Relaxed structures from a DFT study of interstitial H in amorphous In-Ga-Zn oxide (In:Ga:Zn = 1:4:1)

They can include metastable forms and reference structures, such as a clean host or a free molecule. Learned potentials proposed many of the starting structures, and made any amorphous part.

A periodic cell (Ga48HIn12O102Zn12, charge +1), relaxed in r2SCAN:
175
Lattice="12.8856 0 0 0 12.8856 0 0 0 12.8856" pbc="T T T"
O 9.621 4.33 0.146
In 11.852 8.22 0.127
In 1.733 3.321 0.156
Ga 1.919 7.821 0.247
O 12.166 3.108 0.274
O 7.333 3.254 0.254
O 3.864 3.963 0.351
O 4.706 11.868 0.367
Ga 6.431 0.118 0.491
Ga 9.026 2.495 0.605
O 5.722 8.491 0.674
O 8.403 0.683 0.835
O 5.344 1.542 0.949
Ga 1.839 10.755 0.923
O 3.669 6.603 0.976
O 2.859 9.206 1.02
Ga 11.481 11.705 0.996
O 8.227 8.989 1.142
O 12.375 0.421 1.251
Ga 10.201 5.719 1.308
O 12.857 10.471 1.278
Zn 5.76 10.331 1.398
Ga 7.287 7.407 1.497
O 0.608 7.478 1.473
O 1.52 4.574 1.836
O 6.885 11.779 1.847
In 3.796 0.604 1.949
O 2.144 1.969 2.006
Zn 3.539 4.983 2.019
Ga 4.343 8.042 1.964
O 11.008 8.315 2.043
O 2.161 12.193 1.998
Ga 11.684 3.204 2.117
O 10.05 11.345 2.121
O 10.054 2.372 2.162
O 8.758 6.253 2.318
Ga 8.553 12.426 2.288
O 11.505 5.012 2.409
Ga 0.836 0.653 2.515
Zn 9.525 9.45 2.497
O 5.927 6.902 2.697
Zn 0.358 5.971 2.777
O 4.795 9.555 2.891
In 12.709 9.13 2.968
O 12.882 2.393 3.313
Ga 1.67 3.391 3.32
O 3.516 3.989 3.713
O 6.239 3.815 3.762
H 11.145 11.226 3.801
O 4.263 1.167 3.902
O 3.048 7.004 3.872
O 8.442 0.269 3.953
Zn 9.748 1.771 3.987
Ga 9.251 6.774 4.013
O 8.829 8.516 4.027
O 1.53 9.848 4.037
O 0.225 7.484 4.218
O 0.811 0.127 4.323
O 11.554 10.505 4.309
Ga 4.974 2.755 4.516
O 1.139 4.841 4.452
Ga 6.073 6.714 4.484
O 9.31 3.477 4.848
Ga 2.041 8.227 4.835
In 4.855 10.07 4.819
Ga 7.6 3.992 4.864
Ga 3.026 5.414 4.912
Ga 1.705 11.506 4.931
O 3.535 11.684 4.92
O 11.05 0.813 4.996
O 7.761 5.971 5.049
O 10.627 6.173 5.024
Ga 12.758 1.564 5.335
O 6.206 8.381 5.401
Ga 7.819 12.247 5.423
Ga 4.763 0.129 5.453
O 6.113 11.616 5.459
O 4.831 5.909 5.637
O 6.117 1.451 5.657
Ga 12.122 7.229 5.73
Zn 8.048 9.027 5.711
O 8.908 10.747 5.74
O 11.909 3.342 5.847
O 1.515 2.537 5.874
Ga 10.494 4.483 5.919
O 3.566 8.889 5.965
Ga 10.741 10.439 5.98
O 4.245 3.325 6.239
Ga 0.623 4.269 6.269
O 11.248 8.704 6.498
O 1.208 7.987 6.593
O 7.09 3.904 6.668
O 2.336 5.186 6.694
O 1.227 11.173 6.691
O 12.445 5.826 6.849
In 10.484 0.539 6.947
O 8.364 0.314 6.983
Ga 2.915 2.305 7.034
Ga 5.373 4.611 7.01
Ga 8.104 6.011 7.032
O 3.776 0.665 7.063
In 5.107 7.818 7.136
O 8.637 7.795 7.147
Zn 7.01 2.015 7.235
O 12.588 1 7.276
O 11.134 11.51 7.383
O 9.565 5.009 7.469
In 2.302 9.651 7.541
O 6.371 6.2 7.724
Ga 1.922 6.655 7.684
Ga 10.288 8.149 7.97
O 4.02 10.872 8.006
Zn 0.088 11.974 8.099
O 10.289 2.144 8.343
O 0.179 3.869 8.272
O 3.49 7.395 8.337
O 6.295 9.116 8.428
Ga 12.132 2.349 8.495
Ga 3.372 12.508 8.517
Ga 12.159 5.465 8.727
O 5.218 4.19 8.815
Ga 8.074 12.701 8.764
O 2.719 2.388 8.973
O 9.522 9.49 8.987
O 6.388 12.108 9.022
O 11.032 6.923 9.07
Ga 5.425 10.561 9.145
O 7.403 1.602 9.189
O 0.921 6.322 9.201
O 1.69 12.652 9.176
Ga 7.873 8.687 9.316
O 2.114 9.389 9.567
O 8.051 6.927 9.745
Zn 9.589 5.79 9.79
O 12.531 10.886 9.834
Ga 4.042 3.323 9.89
In 6.338 5.687 9.879
O 9.375 12.338 9.931
In 9.211 2.766 9.963
Ga 1.549 1.323 10.133
O 12.572 1.559 10.107
O 11.051 4.467 10.218
Zn 3.458 8.157 10.176
O 4.194 12.789 10.247
Ga 5.933 0.752 10.308
In 10.587 10.691 10.389
O 8.153 4.459 10.482
Ga 1.693 5.654 10.678
O 3.271 4.715 10.769
O 5.04 7.117 10.826
O 4.677 10.056 10.787
Ga 1.01 10.15 10.777
O 5.133 2.328 11.005
O 7.544 9.327 11.063
O 6.977 0.048 11.633
O 2.576 6.994 11.612
Ga 3.878 11.536 11.631
Zn 5.815 8.69 11.68
Zn 8.999 0.067 11.801
O 9.852 1.902 11.781
O 0.637 4.717 11.766
O 1.573 1.572 11.938
O 5.895 4.94 11.933
O 10.337 9.175 11.888
Ga 11.657 4.604 12.001
O 0.639 8.801 11.979
O 2.077 11.214 11.979
In 12.033 1.231 12.118
Ga 4.215 5.839 12.126
O 10.927 12.153 12.167
Ga 7.858 4.872 12.331
Ga 8.668 8.536 12.285
Ga 5.48 3.095 12.74
O 11.145 6.29 12.679
O 7.964 6.736 12.703

A periodic cell (Ga48HIn12O102Zn12, charge +1), relaxed in HSE06:
175
Lattice="12.8856 0 0 0 12.8856 0 0 0 12.8856" pbc="T T T"
In 11.848 8.199 0.128
O 7.319 3.244 0.246
In 1.747 3.323 0.157
O 9.591 4.322 0.154
Ga 1.909 7.845 0.238
O 12.154 3.111 0.259
O 3.869 3.945 0.347
O 4.716 11.852 0.352
Ga 6.427 0.104 0.49
Ga 9.013 2.491 0.607
O 5.74 8.504 0.674
O 8.399 0.681 0.841
O 5.333 1.523 0.935
Ga 1.854 10.771 0.922
O 3.703 6.593 0.971
O 2.859 9.211 1.017
Ga 11.496 11.718 1.01
O 8.247 8.972 1.13
O 12.388 0.434 1.25
Ga 10.195 5.68 1.308
O 12.883 10.501 1.297
Zn 5.727 10.348 1.409
Ga 7.301 7.406 1.495
O 0.614 7.482 1.466
O 1.528 4.572 1.828
O 6.897 11.772 1.838
Ga 4.366 8.04 1.941
In 3.793 0.637 1.961
O 2.144 1.977 2.014
Zn 3.549 4.97 2.012
O 11.041 8.359 2.033
O 2.182 12.216 1.985
Ga 11.686 3.192 2.105
O 10.059 11.36 2.13
O 10.054 2.37 2.157
O 8.776 6.263 2.316
Ga 8.552 12.427 2.291
O 11.508 4.996 2.4
Ga 0.842 0.659 2.521
Zn 9.533 9.447 2.485
O 5.946 6.912 2.7
Zn 0.358 5.973 2.773
O 4.786 9.54 2.899
In 12.729 9.143 2.964
O 0.001 2.396 3.306
Ga 1.664 3.403 3.314
O 3.507 3.99 3.72
O 6.236 3.796 3.772
H 11.101 11.187 3.763
O 4.271 1.168 3.906
O 3.037 7.003 3.901
O 8.441 0.26 3.958
Zn 9.737 1.775 3.986
Ga 9.245 6.773 4.015
O 8.835 8.513 4.021
O 1.525 9.854 4.057
O 0.218 7.5 4.22
O 0.811 0.134 4.328
O 11.545 10.508 4.295
O 1.135 4.837 4.449
Ga 4.97 2.751 4.533
Ga 6.065 6.724 4.486
O 9.292 3.484 4.843
Ga 2.039 8.232 4.848
In 4.844 10.074 4.815
Ga 7.587 4.001 4.875
Ga 3.018 5.412 4.914
Ga 1.704 11.515 4.944
O 3.533 11.686 4.925
O 11.043 0.844 5.017
O 7.753 5.975 5.049
O 10.622 6.172 5.02
Ga 12.752 1.575 5.347
O 6.196 8.384 5.401
O 6.11 11.612 5.444
Ga 7.817 12.24 5.427
Ga 4.758 0.125 5.459
O 4.834 5.903 5.633
O 6.104 1.442 5.671
Ga 12.11 7.23 5.718
Zn 8.044 9.027 5.698
O 8.907 10.745 5.732
O 11.902 3.36 5.841
O 1.5 2.541 5.899
Ga 10.478 4.482 5.907
O 3.576 8.903 5.976
Ga 10.74 10.441 5.965
O 4.24 3.323 6.25
Ga 0.614 4.277 6.267
O 11.243 8.705 6.49
O 1.225 8.002 6.6
O 7.077 3.895 6.67
O 2.328 5.193 6.687
O 1.241 11.179 6.704
O 12.465 5.848 6.847
O 8.369 0.294 6.995
In 10.482 0.543 6.953
Ga 2.909 2.307 7.043
Ga 5.371 4.614 7.008
Ga 8.098 6.031 7.03
O 3.762 0.666 7.069
In 5.107 7.82 7.134
O 8.638 7.807 7.145
Zn 7.016 2.006 7.236
O 12.567 1.012 7.29
O 9.549 5.016 7.448
O 11.134 11.52 7.358
In 2.308 9.656 7.542
O 6.367 6.204 7.714
Ga 1.922 6.66 7.679
Ga 10.291 8.153 7.964
O 4.011 10.878 8.026
Zn 0.085 11.978 8.099
O 0.155 3.873 8.261
O 3.494 7.396 8.328
O 10.276 2.129 8.372
O 6.295 9.112 8.427
Ga 12.115 2.357 8.512
Ga 3.366 12.513 8.525
Ga 12.171 5.476 8.723
O 5.212 4.213 8.816
Ga 8.077 12.689 8.776
O 2.724 2.401 8.981
O 11.03 6.918 9.049
O 9.527 9.477 8.996
O 6.395 12.097 9.035
Ga 5.426 10.558 9.141
O 7.404 1.586 9.196
O 0.938 6.309 9.203
O 1.688 12.675 9.182
Ga 7.876 8.673 9.305
O 2.099 9.384 9.559
O 8.048 6.908 9.714
Zn 9.593 5.77 9.764
O 12.522 10.886 9.845
Ga 4.047 3.336 9.893
In 6.339 5.688 9.874
O 9.365 12.302 9.947
In 9.186 2.744 9.979
Ga 1.546 1.341 10.137
O 12.574 1.58 10.123
O 11.073 4.483 10.221
Zn 3.458 8.155 10.166
O 4.201 12.777 10.249
Ga 5.934 0.74 10.315
In 10.589 10.674 10.398
O 8.159 4.448 10.479
Ga 1.706 5.662 10.688
O 3.28 4.725 10.777
O 5.043 7.108 10.824
O 4.678 10.043 10.777
Ga 1.006 10.146 10.774
O 5.133 2.324 10.992
O 7.553 9.295 11.054
O 6.979 0.053 11.639
O 2.578 7.006 11.621
Ga 3.886 11.521 11.624
Zn 5.821 8.682 11.676
Zn 9.005 0.057 11.813
O 9.841 1.897 11.783
O 0.66 4.719 11.776
O 1.572 1.593 11.938
O 5.896 4.932 11.917
O 10.343 9.15 11.878
Ga 11.687 4.61 11.99
O 0.621 8.809 11.985
O 2.088 11.199 11.973
In 12.029 1.235 12.121
Ga 4.228 5.843 12.122
O 10.941 12.157 12.181
Ga 7.848 4.861 12.325
Ga 8.674 8.519 12.279
Ga 5.476 3.081 12.729
O 11.15 6.271 12.696
O 7.96 6.724 12.702

A periodic cell (Ga48HIn12O102Zn12, charge -1), relaxed in r2SCAN:
175
Lattice="12.8856 0 0 0 12.8856 0 0 0 12.8856" pbc="T T T"
In 11.905 8.268 0.026
In 1.807 3.4 0.066
O 9.75 4.392 0.119
O 12.214 3.066 0.238
Ga 1.957 7.884 0.201
O 7.384 3.418 0.337
O 4.538 12.184 0.309
Ga 6.297 0.164 0.426
O 3.954 4.143 0.446
Ga 9.038 2.574 0.595
O 5.825 8.378 0.642
O 8.387 0.77 0.775
O 3.597 6.791 0.935
Ga 1.774 10.834 0.862
O 2.871 9.327 0.951
Ga 11.425 11.684 0.994
O 5.413 1.686 1.055
O 12.344 0.395 1.231
O 12.797 10.416 1.191
Ga 10.325 6.061 1.325
O 0.64 7.564 1.44
O 8.202 8.952 1.371
Ga 7.332 7.229 1.593
Zn 6.495 10.013 1.621
O 6.853 11.833 1.746
In 3.759 0.66 1.848
O 1.522 4.641 1.776
Ga 4.342 8.261 1.8
O 9.872 11.268 1.85
O 10.892 7.999 1.864
O 2.134 2.022 2.001
Ga 11.67 3.284 2.045
Zn 3.455 5.225 2.033
O 2.091 12.24 1.97
O 10.062 2.426 2.157
Ga 8.532 12.47 2.19
O 11.571 5.087 2.309
O 8.75 6.096 2.351
Ga 0.79 0.697 2.499
O 5.929 6.642 2.673
Zn 9.731 9.437 2.729
Zn 0.379 6.028 2.753
O 5.042 9.552 2.84
In 12.682 9.077 2.913
O 12.842 2.421 3.243
Ga 1.592 3.442 3.238
O 3.458 4.105 3.673
O 2.884 6.966 3.837
O 8.463 0.259 3.888
O 4.343 1.256 3.855
Zn 9.866 1.668 3.923
O 11.286 10.166 3.948
O 1.501 9.859 3.981
O 6.233 3.871 4.058
Ga 9.145 6.593 4.084
O 8.905 8.358 4.083
O 0.15 7.448 4.203
O 0.881 0.171 4.31
Ga 6.133 5.782 4.254
Ga 4.694 2.926 4.442
O 1.087 4.811 4.444
O 3.624 11.715 4.703
Ga 2.001 8.264 4.827
In 4.953 10.091 4.788
Ga 1.8 11.521 4.844
Ga 2.921 5.479 4.94
O 11.132 0.767 4.994
O 9.152 3.14 5.032
O 10.571 5.938 5.022
O 7.753 5.899 5.142
Ga 4.821 0.177 5.338
Ga 7.38 3.043 5.288
Ga 12.799 1.53 5.37
O 6.159 11.749 5.359
Ga 7.921 12.211 5.405
O 6.257 8.651 5.532
O 4.803 5.858 5.6
Ga 11.966 7.111 5.643
O 8.95 10.688 5.618
O 6.333 1.531 5.723
Zn 8.103 8.95 5.73
Ga 10.806 10.355 5.676
O 11.873 3.303 5.826
O 3.56 8.911 5.832
O 1.502 2.549 5.88
Ga 10.335 4.271 5.952
O 4.236 3.287 6.254
Ga 0.564 4.257 6.268
O 11.213 8.621 6.426
O 1.226 8.044 6.583
O 1.423 11.221 6.636
O 2.312 5.18 6.699
In 10.56 0.437 6.941
O 3.725 0.624 6.887
O 6.971 3.833 6.925
O 12.515 5.858 6.854
O 8.488 0.193 6.977
Ga 2.89 2.28 7.046
Ga 8.081 5.943 7.012
In 5.177 7.845 7.031
Ga 5.287 4.672 7.071
O 11.291 11.39 7.107
O 8.656 7.716 7.202
O 12.666 0.944 7.305
O 9.516 4.892 7.516
In 2.416 9.631 7.486
Ga 1.881 6.682 7.646
Zn 6.448 2.037 7.656
O 6.364 6.22 7.738
Ga 10.293 8.176 7.949
O 4.114 10.877 7.959
Zn 0.152 11.881 7.992
O 3.499 7.453 8.224
O 0.154 3.844 8.254
O 10.428 2.019 8.393
Ga 3.407 12.505 8.413
Ga 12.245 2.257 8.574
O 6.292 9.089 8.582
H 5.225 1.668 8.678
Ga 12.142 5.447 8.706
Ga 8.13 12.74 8.751
O 2.713 2.392 8.942
O 4.996 4.409 8.877
O 11.033 6.918 9.042
O 9.55 9.484 9.029
O 6.44 12.143 8.998
O 1.728 12.629 9.124
O 0.924 6.306 9.182
Ga 5.473 10.611 9.175
O 7.628 1.615 9.293
Ga 7.895 8.732 9.425
O 2.178 9.44 9.527
Zn 9.589 5.866 9.825
O 12.521 10.868 9.755
In 9.289 2.865 9.871
Ga 4.014 3.303 9.94
In 6.33 5.754 9.89
O 8.043 6.982 9.872
O 9.379 12.303 9.959
Zn 3.454 8.133 10.1
Ga 5.898 0.882 10.191
Ga 1.702 1.245 10.194
O 12.734 1.578 10.242
O 11.028 4.457 10.189
O 4.159 12.853 10.163
In 10.599 10.706 10.434
O 8.163 4.502 10.476
Ga 1.659 5.647 10.68
Ga 1.043 10.211 10.697
O 5.003 7.179 10.83
O 4.698 10.189 10.836
O 3.186 4.638 10.903
O 5.181 2.439 11.084
O 7.574 9.389 11.19
O 6.873 0.118 11.586
O 2.556 7.002 11.565
Ga 3.835 11.681 11.591
Zn 8.875 0.146 11.738
O 9.823 1.95 11.744
Zn 5.782 8.778 11.67
O 0.572 4.744 11.763
O 2.111 1.679 11.889
O 5.951 5.059 11.946
O 0.693 8.852 11.902
O 2.02 11.311 11.924
Ga 11.575 4.603 12.016
O 10.313 9.264 11.979
In 11.855 1.226 12.12
Ga 4.22 5.867 12.133
O 10.936 12.164 12.137
Ga 7.97 4.947 12.318
Ga 8.665 8.613 12.448
O 11.175 6.364 12.537
Ga 5.534 3.206 12.799
O 8.125 6.778 12.783

A periodic cell (Ga48HIn12O102Zn12, charge -1), relaxed in HSE06:
175
Lattice="12.8856 0 0 0 12.8856 0 0 0 12.8856" pbc="T T T"
In 11.904 8.26 0.027
In 1.814 3.409 0.063
O 9.751 4.393 0.112
O 12.201 3.062 0.224
Ga 1.95 7.894 0.199
O 7.384 3.43 0.332
O 4.53 12.202 0.314
Ga 6.29 0.169 0.434
O 3.961 4.166 0.431
Ga 9.031 2.582 0.603
O 5.834 8.404 0.634
O 8.384 0.781 0.786
O 3.607 6.817 0.928
O 2.86 9.346 0.939
Ga 1.764 10.856 0.856
O 5.405 1.694 1.046
Ga 11.428 11.691 1.001
O 12.355 0.397 1.224
O 12.803 10.431 1.206
Ga 10.344 6.049 1.327
O 0.647 7.578 1.445
O 8.21 8.937 1.369
Ga 7.348 7.216 1.593
Zn 6.521 10.007 1.646
Ga 4.333 8.321 1.744
O 6.865 11.834 1.735
In 3.759 0.676 1.847
O 1.534 4.645 1.764
O 10.911 8.002 1.859
O 9.88 11.284 1.862
O 2.14 2.026 2
Ga 11.673 3.278 2.031
Zn 3.461 5.247 2.025
O 2.096 12.258 1.961
O 10.063 2.433 2.157
Ga 8.533 12.478 2.193
O 11.585 5.078 2.308
O 8.777 6.099 2.347
Ga 0.791 0.705 2.502
O 5.964 6.606 2.66
Zn 9.746 9.43 2.73
Zn 0.385 6.035 2.757
O 5.053 9.538 2.85
In 12.691 9.081 2.916
O 12.85 2.425 3.223
Ga 1.59 3.449 3.219
O 3.458 4.107 3.662
O 8.47 0.253 3.894
O 4.357 1.254 3.853
Zn 9.859 1.68 3.931
O 2.862 6.96 3.864
O 1.496 9.862 3.995
O 11.293 10.151 3.952
O 6.233 3.85 4.062
Ga 9.144 6.592 4.081
O 8.894 8.352 4.074
Ga 6.137 5.758 4.242
O 0.142 7.455 4.208
O 0.875 0.173 4.313
Ga 4.682 2.929 4.432
O 1.094 4.793 4.442
O 3.62 11.719 4.718
Ga 1.999 8.269 4.84
In 4.941 10.096 4.786
Ga 2.919 5.468 4.94
Ga 1.798 11.524 4.855
O 11.13 0.789 5.011
O 9.139 3.144 5.043
O 10.563 5.941 5.028
O 7.749 5.9 5.134
Ga 4.825 0.179 5.341
Ga 7.37 3.03 5.299
O 6.157 11.75 5.341
Ga 12.798 1.528 5.39
Ga 7.918 12.208 5.41
O 4.807 5.839 5.583
Ga 11.962 7.108 5.643
O 6.242 8.684 5.558
O 8.951 10.687 5.605
O 6.349 1.511 5.739
Zn 8.095 8.953 5.715
Ga 10.802 10.35 5.674
O 11.866 3.313 5.828
O 3.56 8.924 5.841
O 1.49 2.542 5.908
Ga 10.325 4.275 5.952
O 4.231 3.281 6.244
Ga 0.56 4.253 6.266
O 11.208 8.616 6.427
O 1.237 8.051 6.593
O 1.422 11.216 6.643
O 2.308 5.182 6.693
O 12.527 5.862 6.849
In 10.557 0.435 6.943
O 3.733 0.626 6.897
O 6.958 3.828 6.924
O 8.501 0.155 6.994
Ga 8.065 5.964 6.998
In 5.178 7.856 7.039
Ga 2.894 2.277 7.051
Ga 5.284 4.67 7.059
O 11.292 11.398 7.089
O 8.652 7.727 7.199
O 12.645 0.948 7.32
O 9.492 4.909 7.506
In 2.418 9.638 7.489
Ga 1.883 6.682 7.64
Zn 6.447 2.036 7.668
O 6.351 6.224 7.723
Ga 10.292 8.172 7.947
O 4.103 10.881 7.986
Zn 0.149 11.883 7.995
O 0.135 3.839 8.249
O 3.501 7.454 8.214
O 10.415 2.003 8.416
Ga 3.413 12.515 8.427
Ga 12.227 2.259 8.589
O 6.291 9.091 8.596
H 5.208 1.668 8.688
Ga 12.157 5.45 8.703
Ga 8.128 12.727 8.765
O 2.72 2.402 8.942
O 5.002 4.41 8.867
O 11.03 6.902 9.021
O 9.557 9.461 9.046
O 6.438 12.14 9.011
O 1.733 12.652 9.127
O 0.938 6.292 9.18
Ga 5.471 10.612 9.185
O 7.627 1.6 9.301
Ga 7.898 8.71 9.421
O 2.164 9.432 9.521
Zn 9.57 5.813 9.73
O 8.031 6.952 9.839
O 12.514 10.869 9.77
In 9.278 2.837 9.894
Ga 4.023 3.308 9.938
In 6.318 5.75 9.882
O 9.36 12.269 9.98
Zn 3.438 8.117 10.091
Ga 5.898 0.879 10.204
Ga 1.698 1.266 10.191
O 11.034 4.447 10.183
O 4.165 12.853 10.173
O 12.731 1.582 10.256
In 10.598 10.695 10.443
O 8.167 4.482 10.468
Ga 1.663 5.641 10.683
Ga 1.041 10.207 10.698
O 4.994 7.173 10.829
O 4.703 10.198 10.845
O 3.202 4.657 10.886
O 5.187 2.447 11.081
O 7.586 9.355 11.184
O 6.869 0.122 11.599
O 2.541 7.002 11.57
Ga 3.838 11.684 11.598
Zn 5.787 8.772 11.656
Zn 8.87 0.137 11.754
O 9.817 1.943 11.753
O 0.58 4.728 11.755
O 2.129 1.717 11.872
O 5.957 5.063 11.927
O 0.682 8.862 11.914
O 2.023 11.309 11.919
Ga 11.576 4.6 12.002
O 10.317 9.255 11.983
In 11.841 1.224 12.121
Ga 4.225 5.868 12.127
O 10.94 12.165 12.145
Ga 7.978 4.947 12.301
Ga 8.671 8.6 12.451
O 11.202 6.353 12.555
Ga 5.537 3.215 12.791
O 8.125 6.771 12.781

A periodic cell (Ga48HIn12O102Zn12, charge -1), relaxed in r2SCAN:
175
Lattice="12.8856 0 0 0 12.8856 0 0 0 12.8856" pbc="T T T"
In 11.863 8.295 0.006
In 1.795 3.411 0.123
O 9.788 4.441 0.21
O 12.262 3.077 0.269
Ga 1.947 7.88 0.269
O 4.583 12.181 0.264
Ga 6.356 0.18 0.413
O 7.426 3.417 0.358
O 3.951 4.142 0.453
Ga 9.082 2.586 0.61
O 8.381 0.779 0.732
O 5.815 8.435 0.695
Ga 1.759 10.806 0.895
O 5.423 1.686 0.989
O 3.608 6.745 1.012
O 2.852 9.306 1.026
Ga 11.423 11.694 0.951
O 12.375 0.38 1.191
O 12.768 10.404 1.218
Ga 10.294 6.074 1.301
O 0.579 7.538 1.443
O 8.189 9.073 1.411
Zn 6.398 10.082 1.636
Ga 7.391 7.348 1.7
In 3.745 0.673 1.779
O 10.834 7.967 1.833
O 6.861 11.869 1.755
O 2.098 2.01 1.939
O 1.567 4.628 1.857
Ga 4.391 8.182 1.892
O 9.916 11.291 1.876
O 2.092 12.224 1.978
Ga 11.697 3.281 2.081
Zn 3.529 5.146 2.124
O 10.111 2.371 2.154
O 11.592 5.108 2.248
Ga 8.561 12.485 2.156
O 8.742 6.085 2.382
Ga 0.791 0.685 2.5
Zn 0.407 5.975 2.798
O 5.926 6.864 2.765
Zn 9.701 9.446 2.755
In 12.671 9.042 2.923
O 4.992 9.569 2.904
O 12.868 2.406 3.272
Ga 1.666 3.394 3.303
O 3.506 3.989 3.743
O 4.142 1.194 3.785
O 8.488 0.23 3.869
O 6.202 3.923 3.854
O 3.006 6.903 3.939
Zn 9.814 1.705 3.967
O 8.664 8.317 3.986
O 1.484 9.802 4.025
O 11.214 10.016 4.01
Ga 9.211 6.611 4.08
O 0.194 7.421 4.211
O 0.801 0.111 4.314
Ga 4.937 2.749 4.45
O 1.135 4.788 4.493
Ga 6.091 6.599 4.546
O 9.293 3.4 4.824
Ga 2.008 8.18 4.834
O 3.559 11.606 4.799
In 4.896 9.992 4.867
Ga 1.732 11.479 4.874
Ga 7.575 3.876 4.97
Ga 3.017 5.349 5.011
O 10.649 6.071 5.033
O 11.051 0.815 5.087
O 7.772 5.854 5.166
Ga 4.741 0.096 5.256
Ga 7.873 12.18 5.334
O 6.091 1.41 5.393
Ga 12.771 1.502 5.405
O 6.136 11.601 5.36
O 6.191 8.287 5.483
O 8.903 10.661 5.625
Zn 8.04 8.954 5.697
Ga 10.774 10.354 5.74
O 11.936 3.301 5.827
O 4.843 5.854 5.755
Ga 12.087 7.207 5.75
O 1.518 2.496 5.908
Ga 10.479 4.361 5.907
O 3.557 8.815 5.936
O 4.296 3.293 6.266
Ga 0.614 4.222 6.312
O 11.25 8.667 6.537
O 1.167 7.982 6.576
O 1.35 11.17 6.669
O 7.084 3.658 6.754
O 2.316 5.131 6.763
O 8.346 0.222 6.947
O 3.757 0.609 6.913
O 12.507 5.843 6.904
In 10.47 0.479 7.045
Ga 2.957 2.276 7.019
Zn 6.825 1.77 7.109
Ga 5.463 4.519 7.117
Ga 8.259 6.033 7.119
O 8.707 7.804 7.126
O 11.217 11.437 7.138
In 5.053 7.629 7.176
O 12.657 0.917 7.328
O 9.632 4.893 7.469
In 2.343 9.581 7.515
Ga 1.754 6.603 7.695
O 6.53 6.095 7.759
O 4.098 10.853 7.917
Ga 10.269 8.228 8.047
Zn 0.123 11.905 8.025
O 0.162 3.847 8.282
O 3.334 7.38 8.324
O 10.447 2.102 8.385
Ga 3.409 12.484 8.396
Ga 12.259 2.255 8.571
O 6.451 0.758 8.7
Ga 7.889 12.443 8.69
Ga 12.031 5.415 8.753
O 5.945 8.656 8.764
O 2.83 2.377 8.94
O 5.166 4.387 8.936
O 7.074 10.852 8.886
O 10.992 6.945 9.116
O 9.564 9.584 9.055
Ga 5.329 10.359 9.153
O 1.766 12.646 9.162
O 0.812 6.299 9.253
Ga 7.778 9.072 9.454
O 2.15 9.468 9.549
H 7.845 2.365 9.627
O 12.501 10.929 9.779
O 9.322 12.485 9.816
In 9.374 3.156 9.863
Ga 3.997 3.439 9.935
In 6.49 5.908 9.944
O 8.114 7.299 9.874
O 4.273 12.691 10.128
Ga 1.728 1.293 10.185
O 12.764 1.593 10.248
O 11.098 4.455 10.246
Zn 3.441 8.137 10.159
Ga 5.756 0.929 10.375
In 10.546 10.844 10.409
Zn 9.738 6.379 10.496
O 8.346 4.895 10.636
Ga 1.611 5.726 10.746
Ga 1.005 10.227 10.719
O 3.151 4.715 10.905
O 4.997 7.127 10.911
O 4.59 10.068 10.856
O 5.122 2.491 11.077
O 7.495 9.532 11.309
O 6.905 0.128 11.533
Zn 8.904 0.318 11.618
O 2.552 7.052 11.625
Ga 3.819 11.597 11.607
Zn 5.773 8.73 11.715
O 9.893 2.053 11.779
O 2.17 1.744 11.863
O 0.577 4.878 11.927
O 0.672 8.869 11.93
O 5.973 5.052 12.01
O 10.288 9.348 11.977
O 2.005 11.305 11.956
In 11.878 1.262 12.121
Ga 11.599 4.608 12.071
O 10.898 12.218 12.103
Ga 4.222 5.859 12.184
O 11.006 6.443 12.339
Ga 7.946 5.015 12.447
Ga 8.63 8.743 12.49
Ga 5.557 3.248 12.825
O 8.13 6.869 12.87
